Relaxed surfaces of Te2Co3Cu3O12 (R-3)

Miller indices refer to the conventional cell with roughly a = 13.6 Å, c = 8.3 Å. A slab's termination, or an adsorbate's site, needn't be the most stable one. Unless it was free, the lattice is the bulk crystal's, which may come from another functional.

A (0001) slab with H2O added as an adsorbate (18 Co, 18 Cu, 2 H, 73 O and 12 Te atoms, net moment 46 μB), relaxed in r2SCAN+U with the first 40 atoms held:
123
Lattice="13.4279 0 0 6.714 11.6289 0 0 0 21.9808" pbc="T T F"
O 1.589 0.371 5.999
O 12.304 1.19 6.002
O 6.239 10.062 5.999
O 13.594 3.681 6.35
O 9.818 9.639 6.35
O 16.867 9.928 6.345
O 15.011 6.612 6.423
O 11.642 6.95 6.422
O 13.616 9.698 6.412
O 8.538 0.624 6.476
O 2.98 3.915 6.475
O 8.607 7.086 6.474
Co 13.308 5.61 6.785
Te 10.09 5.821 6.817
Te 16.766 5.83 6.818
Co 15.339 8.72 6.787
Co 11.629 8.926 6.786
Te 13.42 11.603 6.825
Cu 12.038 2.8 6.884
Cu 18.407 9.028 6.885
Cu 9.828 11.428 6.884
Te 20.139 11.626 7.009
Cu 10.276 0.029 7.092
Co 8.412 2.528 7.13
Cu 1.6 2.71 7.096
Co 4.691 3.073 7.13
Co 7.026 6.022 7.131
Cu 8.259 8.882 7.096
O 6.399 2.039 7.276
O 8.454 4.52 7.277
O 5.282 5.06 7.277
O 11.585 4.476 7.474
O 17.188 7.794 7.477
O 11.508 10.991 7.472
O 3.189 1.589 7.754
O 10.45 1.97 7.752
O 6.491 8.069 7.755
O 13.776 1.59 8.094
O 7.921 10.528 8.093
O 18.588 11.13 8.096
O 16.52 5.655 8.713
O 10.058 6.125 8.708
O 13.322 6.074 8.742
O 14.93 8.484 8.737
O 12.037 8.683 8.741
O 13.694 11.475 8.72
O 8.322 2.574 9.22
O 4.777 3.128 9.218
O 7.039 5.918 9.211
Co 6.434 1.792 9.446
Co 8.656 4.676 9.439
Cu 11.957 4.868 9.424
Co 5.049 5.152 9.432
Cu 16.657 7.903 9.425
Cu 11.681 10.471 9.427
O 9.643 0.107 9.499
O 1.976 3.23 9.508
O 8.516 8.309 9.502
Te 3.357 1.937 9.743
Te 10.068 1.945 9.74
Te 13.429 7.748 9.738
Te 6.715 7.737 9.758
O 4.739 0.645 9.978
Co 13.707 2.089 10.044
O 10.496 3.788 9.972
O 4.902 7.188 9.982
Cu 10.192 7.583 10.046
Co 8.369 10.343 10.044
Cu 14.916 10.619 10.034
Co 18.204 10.845 10.049
Cu 15.189 5.034 10.056
O 1.936 0.743 10.259
O 11.815 1.322 10.262
O 6.363 9.549 10.367
O 14.827 6.82 10.738
O 11.925 7.005 10.734
O 13.545 9.421 10.736
O 16.759 9.408 10.718
O 13.157 4.029 10.776
O 10.344 9.845 10.753
O 6.372 2.274 11.399
O 8.267 4.371 11.394
O 5.506 4.945 11.38
O 9.683 1.923 11.73
O 3.522 2.284 11.73
O 6.972 7.372 11.712
O 15.348 4.511 12.007
O 9.677 7.695 11.988
O 15.274 11.037 12.017
O 13.735 1.834 12.215
O 8.127 10.441 12.151
O 18.302 11.047 12.197
Co 2.006 0.793 12.344
Cu 5.162 6.607 12.336
Cu 5.111 1.155 12.391
Co 11.707 1.376 12.364
Cu 9.866 3.85 12.395
Co 6.472 9.465 12.376
Te 6.714 3.871 12.482
Cu 8.103 1.08 12.611
Cu 3.598 4.076 12.601
Cu 8.46 6.454 12.579
Te 10.097 9.664 12.64
Te 16.771 9.717 12.61
Te 13.443 3.905 12.667
Co 15.231 6.589 12.693
Co 11.522 6.776 12.691
Co 13.558 9.895 12.694
O 18.259 8.434 12.865
O 11.602 3.27 13.022
O 10.43 11.58 13
O 6.549 0.187 13.145
O 13.249 5.815 13.074
O 3.609 5.867 13.132
O 15.222 8.574 13.058
O 11.837 8.897 13.064
O 9.993 5.574 13.154
O 7.832 2.683 13.499
O 5.122 3.504 13.494
O 7.193 5.437 13.491
O 6.661 9.451 14.394
H 6.032 8.753 14.637
H 7.516 9.211 14.767

A (0001) slab with H2O added as an adsorbate (18 Co, 18 Cu, 2 H, 73 O and 12 Te atoms, net moment 48 μB), relaxed in r2SCAN+U with the first 40 atoms held:
123
Lattice="13.4279 0 0 6.714 11.6289 0 0 0 21.9808" pbc="T T F"
O 1.589 0.371 5.999
O 12.304 1.19 6.002
O 6.239 10.062 5.999
O 13.594 3.681 6.35
O 9.818 9.639 6.35
O 16.867 9.928 6.345
O 15.011 6.612 6.423
O 11.642 6.95 6.422
O 13.616 9.698 6.412
O 8.538 0.624 6.476
O 2.98 3.915 6.475
O 8.607 7.086 6.474
Co 13.308 5.61 6.785
Te 10.09 5.821 6.817
Te 16.766 5.83 6.818
Co 15.339 8.72 6.787
Co 11.629 8.926 6.786
Te 13.42 11.603 6.825
Cu 12.038 2.8 6.884
Cu 18.407 9.028 6.885
Cu 9.828 11.428 6.884
Te 20.139 11.626 7.009
Cu 10.276 0.029 7.092
Co 8.412 2.528 7.13
Cu 1.6 2.71 7.096
Co 4.691 3.073 7.13
Co 7.026 6.022 7.131
Cu 8.259 8.882 7.096
O 6.399 2.039 7.276
O 8.454 4.52 7.277
O 5.282 5.06 7.277
O 11.585 4.476 7.474
O 17.188 7.794 7.477
O 11.508 10.991 7.472
O 3.189 1.589 7.754
O 10.45 1.97 7.752
O 6.491 8.069 7.755
O 13.776 1.59 8.094
O 7.921 10.528 8.093
O 18.588 11.13 8.096
O 16.52 5.653 8.712
O 10.06 6.123 8.711
O 13.317 6.076 8.744
O 14.929 8.49 8.743
O 12.037 8.683 8.741
O 13.695 11.475 8.717
O 8.324 2.566 9.222
O 4.776 3.131 9.219
O 7.037 5.931 9.221
Co 6.434 1.792 9.443
Co 8.654 4.675 9.439
Cu 11.949 4.869 9.425
Co 5.051 5.159 9.433
Cu 16.656 7.911 9.425
Cu 11.678 10.47 9.426
O 9.645 0.093 9.507
O 1.975 3.23 9.507
O 8.518 8.305 9.51
Te 3.357 1.936 9.74
Te 10.07 1.935 9.743
Te 13.426 7.749 9.742
Te 6.707 7.758 9.753
O 4.739 0.646 9.976
Co 13.707 2.08 10.042
O 10.495 3.78 9.975
O 4.897 7.196 9.981
Co 8.374 10.343 10.044
Cu 15.188 5.032 10.055
Cu 10.189 7.586 10.053
Cu 14.905 10.628 10.051
Co 18.203 10.823 10.052
O 1.937 0.745 10.26
O 11.816 1.302 10.271
O 6.381 9.573 10.297
O 14.82 6.816 10.743
O 11.919 7.006 10.738
O 13.538 9.422 10.74
O 13.149 4.019 10.767
O 16.778 9.383 10.757
O 10.353 9.842 10.756
O 6.372 2.281 11.392
O 8.261 4.38 11.393
O 5.5 4.956 11.384
O 9.688 1.904 11.732
O 3.522 2.278 11.731
O 6.92 7.421 11.731
O 15.336 4.495 12.006
O 9.653 7.716 12.006
O 15.272 11.034 12.005
O 13.742 1.832 12.214
O 8.192 10.46 12.177
O 18.398 10.96 12.227
Co 2.032 0.808 12.352
Cu 5.125 1.159 12.394
Co 11.723 1.331 12.36
Cu 9.861 3.846 12.396
Cu 5.129 6.599 12.352
Co 6.454 9.477 12.446
Te 6.711 3.874 12.479
Cu 8.105 1.076 12.605
Cu 3.586 4.059 12.6
Cu 8.436 6.473 12.589
Te 10.096 9.682 12.647
Te 16.75 9.675 12.649
Te 13.427 3.89 12.656
Co 15.209 6.574 12.7
Co 11.51 6.784 12.695
Co 13.546 9.892 12.698
O 11.598 3.239 13.014
O 18.153 8.359 13.003
O 10.461 11.585 13.016
O 6.559 0.19 13.15
O 9.98 5.582 13.143
O 3.589 5.838 13.143
O 13.232 5.796 13.076
O 15.188 8.563 13.068
O 11.838 8.884 13.07
O 7.836 2.687 13.49
O 5.119 3.495 13.488
O 7.177 5.443 13.493
O 6.735 9.04 14.545
H 5.954 8.468 14.621
H 7.477 8.548 14.909

A (0001) slab (18 Co, 18 Cu, 72 O and 12 Te atoms, net moment 48 μB), relaxed in r2SCAN+U with the first 40 atoms held:
120
Lattice="13.4279 0 0 6.714 11.6289 0 0 0 21.9808" pbc="T T F"
O 1.589 0.371 5.999
O 12.304 1.19 6.002
O 6.239 10.062 5.999
O 13.594 3.681 6.35
O 9.818 9.639 6.35
O 16.867 9.928 6.345
O 15.011 6.612 6.423
O 11.642 6.95 6.422
O 13.616 9.698 6.412
O 8.538 0.624 6.476
O 2.98 3.915 6.475
O 8.607 7.086 6.474
Co 13.308 5.61 6.785
Te 10.09 5.821 6.817
Te 16.766 5.83 6.818
Co 15.339 8.72 6.787
Co 11.629 8.926 6.786
Te 13.42 11.603 6.825
Cu 12.038 2.8 6.884
Cu 18.407 9.028 6.885
Cu 9.828 11.428 6.884
Te 20.139 11.626 7.009
Cu 10.276 0.029 7.092
Co 8.412 2.528 7.13
Cu 1.6 2.71 7.096
Co 4.691 3.073 7.13
Co 7.026 6.022 7.131
Cu 8.259 8.882 7.096
O 6.399 2.039 7.276
O 8.454 4.52 7.277
O 5.282 5.06 7.277
O 11.585 4.476 7.474
O 17.188 7.794 7.477
O 11.508 10.991 7.472
O 3.189 1.589 7.754
O 10.45 1.97 7.752
O 6.491 8.069 7.755
O 13.776 1.59 8.094
O 7.921 10.528 8.093
O 18.588 11.13 8.096
O 16.519 5.653 8.712
O 10.06 6.123 8.71
O 13.318 6.08 8.743
O 14.93 8.498 8.746
O 12.032 8.684 8.745
O 13.695 11.476 8.717
O 8.323 2.567 9.22
O 4.773 3.132 9.22
O 7.037 5.926 9.22
Co 6.431 1.791 9.442
Co 8.656 4.675 9.438
Cu 11.952 4.871 9.426
Co 5.046 5.161 9.44
Cu 16.659 7.919 9.426
Cu 11.665 10.468 9.429
O 9.641 0.095 9.511
O 1.974 3.229 9.509
O 8.521 8.301 9.51
Te 3.355 1.937 9.743
Te 10.069 1.938 9.742
Te 6.711 7.752 9.744
Te 13.426 7.752 9.744
O 4.736 0.645 9.976
Co 13.707 2.083 10.043
O 10.496 3.781 9.973
O 4.901 7.201 9.976
Co 8.377 10.342 10.044
Co 18.195 10.829 10.045
Cu 15.187 5.035 10.056
Cu 10.191 7.581 10.059
Cu 14.899 10.634 10.06
O 1.935 0.742 10.265
O 11.814 1.308 10.264
O 6.386 9.579 10.266
O 14.822 6.82 10.742
O 11.922 7.006 10.741
O 13.535 9.424 10.745
O 13.154 4.025 10.768
O 16.792 9.381 10.773
O 10.332 9.852 10.772
O 6.365 2.283 11.389
O 8.263 4.375 11.387
O 5.502 4.971 11.389
O 9.687 1.907 11.73
O 3.52 2.283 11.731
O 6.93 7.435 11.73
O 15.342 4.507 12.009
O 9.661 7.712 12.009
O 15.273 11.03 12.012
O 13.741 1.835 12.211
O 8.142 10.441 12.212
O 18.395 10.985 12.213
Co 2.018 0.799 12.355
Cu 5.113 1.162 12.391
Co 11.724 1.348 12.353
Cu 9.86 3.847 12.392
Cu 5.161 6.617 12.393
Co 6.396 9.48 12.354
Te 6.711 3.876 12.475
Cu 8.102 1.076 12.603
Cu 3.594 4.072 12.602
Cu 8.443 6.476 12.601
Te 13.432 3.898 12.659
Co 15.221 6.576 12.701
Co 11.514 6.784 12.699
Te 10.085 9.673 12.665
Te 16.763 9.683 12.664
Co 13.545 9.893 12.703
O 11.599 3.25 13.01
O 18.243 8.421 13.012
O 10.443 11.587 13.011
O 6.55 0.191 13.14
O 9.984 5.576 13.14
O 13.238 5.803 13.074
O 3.601 5.858 13.141
O 15.212 8.558 13.07
O 11.839 8.89 13.066
O 7.833 2.685 13.484
O 5.12 3.5 13.485
O 7.183 5.441 13.486

A (0001) slab with NH3 added as an adsorbate (18 Co, 18 Cu, 3 H, 1 N, 72 O and 12 Te atoms, net moment 48 μB), relaxed in r2SCAN+U with the first 40 atoms held:
124
Lattice="13.4279 0 0 6.714 11.6289 0 0 0 21.9808" pbc="T T F"
O 1.589 0.371 5.999
O 12.304 1.19 6.002
O 6.239 10.062 5.999
O 13.594 3.681 6.35
O 9.818 9.639 6.35
O 16.867 9.928 6.345
O 15.011 6.612 6.423
O 11.642 6.95 6.422
O 13.616 9.698 6.412
O 8.538 0.624 6.476
O 2.98 3.915 6.475
O 8.607 7.086 6.474
Co 13.308 5.61 6.785
Te 10.09 5.821 6.817
Te 16.766 5.83 6.818
Co 15.339 8.72 6.787
Co 11.629 8.926 6.786
Te 13.42 11.603 6.825
Cu 12.038 2.8 6.884
Cu 18.407 9.028 6.885
Cu 9.828 11.428 6.884
Te 20.139 11.626 7.009
Cu 10.276 0.029 7.092
Co 8.412 2.528 7.13
Cu 1.6 2.71 7.096
Co 4.691 3.073 7.13
Co 7.026 6.022 7.131
Cu 8.259 8.882 7.096
O 6.399 2.039 7.276
O 8.454 4.52 7.277
O 5.282 5.06 7.277
O 11.585 4.476 7.474
O 17.188 7.794 7.477
O 11.508 10.991 7.472
O 3.189 1.589 7.754
O 10.45 1.97 7.752
O 6.491 8.069 7.755
O 13.776 1.59 8.094
O 7.921 10.528 8.093
O 18.588 11.13 8.096
O 16.519 5.654 8.712
O 10.059 6.122 8.711
O 13.317 6.075 8.744
O 14.926 8.486 8.74
O 12.035 8.683 8.741
O 13.695 11.474 8.718
O 8.324 2.568 9.223
O 4.776 3.131 9.219
O 7.035 5.931 9.221
Co 6.434 1.792 9.443
Co 8.653 4.676 9.44
Cu 11.949 4.869 9.425
Co 5.052 5.159 9.433
Cu 16.653 7.907 9.424
Cu 11.679 10.471 9.426
O 9.647 0.095 9.506
O 1.975 3.229 9.505
O 8.516 8.305 9.511
Te 3.357 1.937 9.738
Te 10.071 1.935 9.743
Te 13.424 7.749 9.741
Te 6.705 7.758 9.757
O 4.74 0.647 9.975
Co 13.707 2.079 10.042
O 10.495 3.779 9.976
O 4.894 7.195 9.982
Co 8.365 10.343 10.048
Cu 14.908 10.626 10.047
Cu 15.186 5.031 10.054
Cu 10.186 7.583 10.053
Co 18.207 10.822 10.053
O 1.936 0.746 10.258
O 11.816 1.3 10.274
O 6.378 9.569 10.311
O 14.82 6.815 10.741
O 11.918 7.005 10.737
O 13.539 9.422 10.739
O 16.765 9.393 10.74
O 13.148 4.017 10.768
O 10.353 9.848 10.755
O 6.379 2.279 11.394
O 8.261 4.384 11.396
O 5.498 4.951 11.386
O 9.689 1.905 11.732
O 3.522 2.279 11.728
O 6.921 7.409 11.73
O 15.335 4.491 12.004
O 9.653 7.717 12
O 15.272 11.036 12.009
O 13.743 1.831 12.217
O 8.194 10.465 12.18
O 18.4 10.955 12.245
Co 2.039 0.812 12.347
Cu 5.12 6.595 12.349
Cu 5.13 1.154 12.39
Co 11.72 1.331 12.36
Cu 9.863 3.849 12.395
Te 6.711 3.874 12.482
Co 6.468 9.458 12.496
Cu 8.107 1.078 12.607
Cu 3.586 4.057 12.602
Cu 8.44 6.471 12.582
Te 10.098 9.684 12.643
Te 16.752 9.665 12.637
Te 13.429 3.889 12.656
Co 15.21 6.572 12.698
Co 11.511 6.785 12.693
Co 13.552 9.891 12.697
O 11.598 3.242 13.017
O 18.135 8.35 12.975
O 10.467 11.586 13.021
O 9.983 5.586 13.142
O 3.586 5.831 13.15
O 13.233 5.796 13.074
O 15.184 8.563 13.071
O 11.839 8.886 13.066
O 6.563 0.188 13.153
O 7.838 2.69 13.493
O 5.12 3.493 13.491
O 7.179 5.446 13.496
H 6.881 7.891 14.603
N 6.88 8.909 14.556
H 7.729 9.232 15.008
H 6.094 9.2 15.129

A (0001) slab with NH3 added as an adsorbate (18 Co, 18 Cu, 3 H, 1 N, 72 O and 12 Te atoms, net moment 48 μB), relaxed in r2SCAN+U with the first 40 atoms held:
124
Lattice="13.4279 0 0 6.714 11.6289 0 0 0 21.9808" pbc="T T F"
O 1.589 0.371 5.999
O 12.304 1.19 6.002
O 6.239 10.062 5.999
O 13.594 3.681 6.35
O 9.818 9.639 6.35
O 16.867 9.928 6.345
O 15.011 6.612 6.423
O 11.642 6.95 6.422
O 13.616 9.698 6.412
O 8.538 0.624 6.476
O 2.98 3.915 6.475
O 8.607 7.086 6.474
Co 13.308 5.61 6.785
Te 10.09 5.821 6.817
Te 16.766 5.83 6.818
Co 15.339 8.72 6.787
Co 11.629 8.926 6.786
Te 13.42 11.603 6.825
Cu 12.038 2.8 6.884
Cu 18.407 9.028 6.885
Cu 9.828 11.428 6.884
Te 20.139 11.626 7.009
Cu 10.276 0.029 7.092
Co 8.412 2.528 7.13
Cu 1.6 2.71 7.096
Co 4.691 3.073 7.13
Co 7.026 6.022 7.131
Cu 8.259 8.882 7.096
O 6.399 2.039 7.276
O 8.454 4.52 7.277
O 5.282 5.06 7.277
O 11.585 4.476 7.474
O 17.188 7.794 7.477
O 11.508 10.991 7.472
O 3.189 1.589 7.754
O 10.45 1.97 7.752
O 6.491 8.069 7.755
O 13.776 1.59 8.094
O 7.921 10.528 8.093
O 18.588 11.13 8.096
O 16.516 5.659 8.717
O 10.059 6.121 8.71
O 12.044 8.675 8.745
O 13.693 11.474 8.715
O 13.334 6.066 8.758
O 14.934 8.476 8.756
O 8.321 2.566 9.218
O 4.776 3.127 9.22
O 7.042 5.925 9.217
Co 6.43 1.788 9.44
Co 8.658 4.673 9.438
Cu 11.957 4.863 9.427
Co 5.046 5.157 9.432
Cu 16.658 7.902 9.436
Cu 11.678 10.46 9.43
O 9.64 0.092 9.497
O 1.981 3.238 9.531
O 8.521 8.303 9.503
Te 3.354 1.935 9.743
Te 10.066 1.935 9.737
Te 6.713 7.75 9.736
Te 13.434 7.738 9.763
O 4.733 0.639 9.977
Co 13.706 2.075 10.042
O 10.494 3.778 9.971
O 4.907 7.195 9.977
Cu 10.195 7.593 10.043
Co 8.375 10.34 10.042
Co 18.193 10.824 10.038
Cu 15.206 5.049 10.111
Cu 14.898 10.632 10.051
O 1.933 0.737 10.262
O 11.81 1.302 10.26
O 6.387 9.575 10.262
O 11.908 7.004 10.737
O 13.526 9.431 10.739
O 13.136 3.989 10.771
O 14.801 6.824 10.814
O 16.789 9.378 10.764
O 10.331 9.839 10.768
O 6.372 2.268 11.39
O 8.265 4.368 11.389
O 5.522 4.955 11.372
O 9.68 1.901 11.724
O 3.516 2.275 11.731
O 6.93 7.434 11.727
O 9.648 7.702 12.009
O 15.278 11.043 11.989
O 15.321 4.514 12.051
O 13.73 1.81 12.216
O 8.14 10.43 12.212
O 18.402 10.975 12.201
Co 2.017 0.792 12.349
Co 11.71 1.325 12.347
Co 6.388 9.467 12.349
Cu 5.115 1.15 12.393
Cu 9.851 3.832 12.4
Cu 5.182 6.61 12.366
Te 6.714 3.864 12.471
Cu 8.101 1.074 12.598
Cu 3.599 4.061 12.584
Cu 8.426 6.467 12.602
Te 13.398 3.865 12.658
Co 11.466 6.768 12.687
Te 10.079 9.664 12.66
Te 16.753 9.693 12.653
Co 13.539 9.897 12.69
Co 15.156 6.545 12.87
O 11.578 3.207 13.028
O 18.222 8.405 13.009
O 10.436 11.576 13.012
O 6.555 0.183 13.15
O 13.123 5.746 13.062
O 3.672 5.828 13.113
O 15.188 8.616 13.082
O 11.831 8.876 13.071
O 9.957 5.564 13.153
O 7.835 2.681 13.489
O 5.121 3.48 13.476
O 7.169 5.432 13.487
N 15.218 6.466 15.003
H 16.123 6.088 15.265
H 15.165 7.422 15.334
H 14.485 5.935 15.458

A (0001) slab with NH3 added as an adsorbate (18 Co, 18 Cu, 3 H, 1 N, 72 O and 12 Te atoms, net moment 48 μB), relaxed in r2SCAN+U with the first 40 atoms held:
124
Lattice="13.4279 0 0 6.714 11.6289 0 0 0 21.9808" pbc="T T F"
O 1.589 0.371 5.999
O 12.304 1.19 6.002
O 6.239 10.062 5.999
O 13.594 3.681 6.35
O 9.818 9.639 6.35
O 16.867 9.928 6.345
O 15.011 6.612 6.423
O 11.642 6.95 6.422
O 13.616 9.698 6.412
O 8.538 0.624 6.476
O 2.98 3.915 6.475
O 8.607 7.086 6.474
Co 13.308 5.61 6.785
Te 10.09 5.821 6.817
Te 16.766 5.83 6.818
Co 15.339 8.72 6.787
Co 11.629 8.926 6.786
Te 13.42 11.603 6.825
Cu 12.038 2.8 6.884
Cu 18.407 9.028 6.885
Cu 9.828 11.428 6.884
Te 20.139 11.626 7.009
Cu 10.276 0.029 7.092
Co 8.412 2.528 7.13
Cu 1.6 2.71 7.096
Co 4.691 3.073 7.13
Co 7.026 6.022 7.131
Cu 8.259 8.882 7.096
O 6.399 2.039 7.276
O 8.454 4.52 7.277
O 5.282 5.06 7.277
O 11.585 4.476 7.474
O 17.188 7.794 7.477
O 11.508 10.991 7.472
O 3.189 1.589 7.754
O 10.45 1.97 7.752
O 6.491 8.069 7.755
O 13.776 1.59 8.094
O 7.921 10.528 8.093
O 18.588 11.13 8.096
O 16.517 5.65 8.706
O 10.055 6.128 8.713
O 13.33 6.066 8.745
O 14.93 8.497 8.732
O 12.043 8.686 8.734
O 13.7 11.476 8.716
O 8.312 2.601 9.23
O 4.78 3.132 9.222
O 7.035 5.91 9.214
Co 6.43 1.781 9.413
Cu 11.971 4.859 9.446
Co 5.043 5.152 9.432
Cu 16.644 7.896 9.422
Cu 11.674 10.47 9.426
O 9.639 0.111 9.507
O 1.978 3.231 9.5
Co 8.659 4.693 9.458
O 8.51 8.296 9.523
Te 3.355 1.935 9.737
Te 10.058 1.95 9.735
Te 13.432 7.75 9.734
Te 6.702 7.735 9.762
O 4.744 0.648 9.966
O 10.484 3.794 9.981
O 4.886 7.173 9.969
Co 8.378 10.334 10.039
Cu 14.917 10.617 10.04
Co 13.722 2.112 10.055
Cu 15.185 5.035 10.058
Cu 10.198 7.593 10.056
Co 18.209 10.836 10.051
O 1.948 0.733 10.23
O 11.802 1.335 10.258
O 6.367 9.548 10.37
O 14.842 6.837 10.724
O 11.928 7.014 10.725
O 13.549 9.424 10.732
O 16.769 9.404 10.726
O 13.155 4.04 10.83
O 10.357 9.855 10.756
O 6.387 2.217 11.376
O 5.576 4.941 11.412
O 8.263 4.406 11.506
O 9.644 1.929 11.728
O 3.519 2.277 11.716
O 6.924 7.355 11.687
O 15.367 4.527 11.976
O 9.73 7.746 12.037
O 15.286 11.039 12.009
O 8.147 10.425 12.134
O 13.78 1.815 12.17
O 18.38 10.968 12.217
Co 2.008 0.757 12.306
Co 11.819 1.337 12.293
Cu 5.154 6.612 12.332
Cu 5.098 1.108 12.384
Cu 9.902 3.786 12.364
Co 6.507 9.423 12.444
Te 6.67 3.763 12.472
Cu 8.52 6.418 12.541
Cu 8.097 1.059 12.625
Cu 3.583 4.059 12.582
Te 16.785 9.697 12.621
Te 13.463 3.907 12.742
Co 15.228 6.584 12.686
Co 11.568 6.757 12.686
Te 10.123 9.64 12.655
Co 13.572 9.873 12.692
O 18.235 8.399 12.906
O 11.555 3.214 12.986
O 15.233 8.562 13.042
O 10.434 11.578 13.012
O 6.555 0.156 13.149
O 10.094 5.47 13.074
O 3.613 5.849 13.119
O 13.288 5.863 13.053
O 11.877 8.908 13.087
O 7.79 2.666 13.546
O 5.095 3.436 13.486
O 7.098 5.383 13.629
N 7.001 9.155 14.229
H 7.301 5.097 14.529
H 6.193 8.799 14.735
H 7.241 10.051 14.652

A (0001) slab with NH3 added as an adsorbate (18 Co, 18 Cu, 3 H, 1 N, 72 O and 12 Te atoms, net moment 46 μB), relaxed in r2SCAN+U with the first 40 atoms held:
124
Lattice="13.4279 0 0 6.714 11.6289 0 0 0 21.9808" pbc="T T F"
O 1.589 0.371 5.999
O 12.304 1.19 6.002
O 6.239 10.062 5.999
O 13.594 3.681 6.35
O 9.818 9.639 6.35
O 16.867 9.928 6.345
O 15.011 6.612 6.423
O 11.642 6.95 6.422
O 13.616 9.698 6.412
O 8.538 0.624 6.476
O 2.98 3.915 6.475
O 8.607 7.086 6.474
Co 13.308 5.61 6.785
Te 10.09 5.821 6.817
Te 16.766 5.83 6.818
Co 15.339 8.72 6.787
Co 11.629 8.926 6.786
Te 13.42 11.603 6.825
Cu 12.038 2.8 6.884
Cu 18.407 9.028 6.885
Cu 9.828 11.428 6.884
Te 20.139 11.626 7.009
Cu 10.276 0.029 7.092
Co 8.412 2.528 7.13
Cu 1.6 2.71 7.096
Co 4.691 3.073 7.13
Co 7.026 6.022 7.131
Cu 8.259 8.882 7.096
O 6.399 2.039 7.276
O 8.454 4.52 7.277
O 5.282 5.06 7.277
O 11.585 4.476 7.474
O 17.188 7.794 7.477
O 11.508 10.991 7.472
O 3.189 1.589 7.754
O 10.45 1.97 7.752
O 6.491 8.069 7.755
O 13.776 1.59 8.094
O 7.921 10.528 8.093
O 18.588 11.13 8.096
O 16.517 5.634 8.701
O 10.057 6.132 8.73
O 14.944 8.525 8.748
O 12.076 8.693 8.712
O 13.696 11.479 8.715
O 13.306 6.088 8.757
O 8.32 2.572 9.215
O 4.772 3.117 9.226
O 7.035 5.911 9.222
Co 6.433 1.792 9.447
Cu 11.975 4.842 9.444
Co 5.037 5.149 9.442
Cu 16.667 7.951 9.428
Cu 11.736 10.465 9.411
O 9.645 0.089 9.505
O 1.971 3.206 9.522
Co 8.657 4.674 9.465
O 8.512 8.293 9.53
Te 3.354 1.916 9.748
Te 10.065 1.931 9.728
Te 6.702 7.737 9.741
Te 13.453 7.763 9.75
O 4.892 7.196 9.95
Cu 10.276 7.716 9.874
O 4.739 0.622 10
O 10.493 3.774 9.958
Co 8.381 10.316 10.018
Co 13.713 2.1 10.063
Cu 15.21 5.028 10.071
Cu 14.906 10.648 10.078
Co 18.194 10.822 10.064
O 1.955 0.682 10.255
O 11.806 1.316 10.252
O 6.419 9.58 10.273
O 14.842 6.836 10.728
O 13.516 9.456 10.725
O 10.356 9.676 10.702
O 13.138 4.033 10.83
O 11.909 7.118 10.752
O 16.82 9.372 10.819
O 6.369 2.292 11.389
O 8.278 4.345 11.434
O 5.51 4.969 11.404
O 9.654 1.904 11.711
O 3.485 2.275 11.717
O 6.9 7.417 11.705
O 15.352 4.563 11.992
O 15.292 11.033 12.001
O 13.773 1.8 12.178
O 18.449 10.955 12.221
Co 1.995 0.778 12.315
Co 11.808 1.309 12.298
Cu 9.873 3.758 12.325
Co 6.384 9.439 12.318
Cu 5.137 1.156 12.399
Cu 5.186 6.602 12.364
O 8.292 10.271 12.351
Te 6.695 3.844 12.533
Cu 8.113 1.068 12.61
Cu 3.579 4.063 12.565
Te 10.155 9.683 12.623
Te 13.412 3.912 12.744
Cu 8.402 6.427 12.669
Co 15.219 6.584 12.688
Co 11.48 6.703 12.659
O 9.709 7.847 12.659
Te 16.773 9.667 12.728
Co 13.591 9.921 12.69
O 11.532 3.198 12.977
O 10.059 5.446 12.953
O 13.209 5.87 13.036
O 4.827 8.336 13.02
O 15.183 8.527 13.025
O 10.424 11.554 12.975
O 3.633 5.866 13.094
O 6.584 0.201 13.168
O 11.861 9.119 13.196
O 7.816 2.645 13.523
O 5.068 3.415 13.463
O 7.095 5.372 13.559
N 9.687 9.643 14.863
H 8.812 10.1 15.093
H 9.666 8.678 15.177
H 10.456 10.133 15.308
